Relaxed structures from a DFT study of gaseous BMe2(NHtBu); name: (tert-butylamino)dimethylborane

They can include metastable forms and fragments. An ion may have rearranged or come apart. Learned potentials proposed many of the starting structures.

The neutral form of BMe2(NHtBu) (1 B, 6 C, 16 H and 1 N atoms, singlet), relaxed in ωB97X-D3(BJ):
24
pbc="F F F"
B 0.613 1.273 -0.544
C 0.585 2.056 0.837
H 1.6 2.037 1.274
H 0.351 3.12 0.673
H -0.103 1.674 1.603
C 1.218 2.021 -1.809
H 0.592 2.893 -2.07
H 2.219 2.429 -1.583
H 1.308 1.394 -2.711
C -1.829 -0.538 0.652
C -0.447 -1.023 0.192
C 0.472 -1.27 1.398
C -0.611 -2.337 -0.583
N 0.162 -0.045 -0.729
H -1.757 0.413 1.2
H -2.303 -1.279 1.316
H -2.486 -0.379 -0.217
H 0.616 -0.356 1.988
H 1.46 -1.618 1.058
H 0.041 -2.038 2.06
H -1.261 -2.193 -1.462
H 0.366 -2.711 -0.929
H -1.067 -3.111 0.052
H 0.261 -0.409 -1.664

The cation of BMe2(NHtBu) (1 B, 6 C, 16 H and 1 N atoms, charge +1, doublet), relaxed in ωB97X-D3(BJ):
24
pbc="F F F"
B 0.563 1.36 -0.418
C 0.445 2.431 0.711
H 1.345 2.359 1.347
H 0.499 3.431 0.244
H -0.451 2.379 1.344
C 1.689 1.296 -1.494
H 1.31 1.866 -2.366
H 2.606 1.801 -1.158
H 1.925 0.287 -1.861
C -1.924 -0.97 0.938
C -0.584 -0.93 0.177
C 0.613 -1.026 1.122
C -0.546 -2.028 -0.908
N -0.534 0.349 -0.533
H -1.98 -0.168 1.689
H -1.998 -1.937 1.457
H -2.781 -0.885 0.253
H 0.572 -0.252 1.903
H 1.567 -0.944 0.577
H 0.605 -2.004 1.623
H -1.392 -1.936 -1.607
H 0.396 -1.998 -1.474
H -0.621 -3.005 -0.409
H -1.325 0.523 -1.156

The neutral form of BMe(NHtBu) (1 B, 5 C, 13 H and 1 N atoms, doublet), relaxed in ωB97X-D3(BJ):
20
pbc="F F F"
B -0.894 -0.628 1.446
C -1.405 -0.343 2.904
H -1.13 0.666 3.268
H -0.998 -1.081 3.615
H -2.502 -0.436 2.961
C 1.869 0.26 -0.679
C 0.346 0.081 -0.717
C -0.007 -1.31 -1.242
C -0.288 1.157 -1.609
N -0.176 0.244 0.652
H 2.138 1.25 -0.276
H 2.33 -0.508 -0.039
H 2.3 0.179 -1.69
H -1.096 -1.459 -1.261
H 0.429 -2.093 -0.603
H 0.384 -1.431 -2.264
H 0.1 1.093 -2.638
H -1.382 1.035 -1.639
H -0.065 2.166 -1.225
H 0.047 1.158 1.037

The cation of BMe(NHtBu) (1 B, 5 C, 13 H and 1 N atoms, charge +1, singlet), relaxed in ωB97X-D3(BJ):
20
pbc="F F F"
B -0.533 0.365 1.592
C -1.274 -0.186 2.777
H -1.283 0.587 3.568
H -0.773 -1.08 3.183
H -2.32 -0.422 2.522
C 1.865 -0.012 -0.911
C 0.356 0.109 -0.72
C -0.302 -1.258 -0.524
C -0.306 0.899 -1.847
N 0.123 0.88 0.57
H 2.337 0.98 -0.996
H 2.333 -0.556 -0.077
H 2.072 -0.561 -1.841
H -1.388 -1.161 -0.355
H 0.159 -1.811 0.312
H -0.171 -1.872 -1.426
H -0.152 0.372 -2.8
H -1.388 1.005 -1.681
H 0.138 1.902 -1.944
H 0.507 1.821 0.598

The anion of BMe(NHtBu) (1 B, 5 C, 13 H and 1 N atoms, charge -1, singlet), relaxed in ωB97X-D3(BJ):
20
pbc="F F F"
B -1.44 -0.403 1.151
C -1.527 -0.252 2.756
H -0.585 0.135 3.229
H -1.767 -1.221 3.229
H -2.35 0.429 3.04
C 1.845 0.446 -0.632
C 0.363 0.051 -0.676
C 0.216 -1.321 -1.348
C -0.426 1.097 -1.48
N -0.149 -0.01 0.7
H 1.971 1.431 -0.15
H 2.426 -0.295 -0.056
H 2.269 0.504 -1.649
H -0.839 -1.629 -1.285
H 0.816 -2.074 -0.81
H 0.541 -1.288 -2.404
H -0.09 1.138 -2.533
H -1.495 0.834 -1.438
H -0.306 2.096 -1.027
H 0.528 0.333 1.384
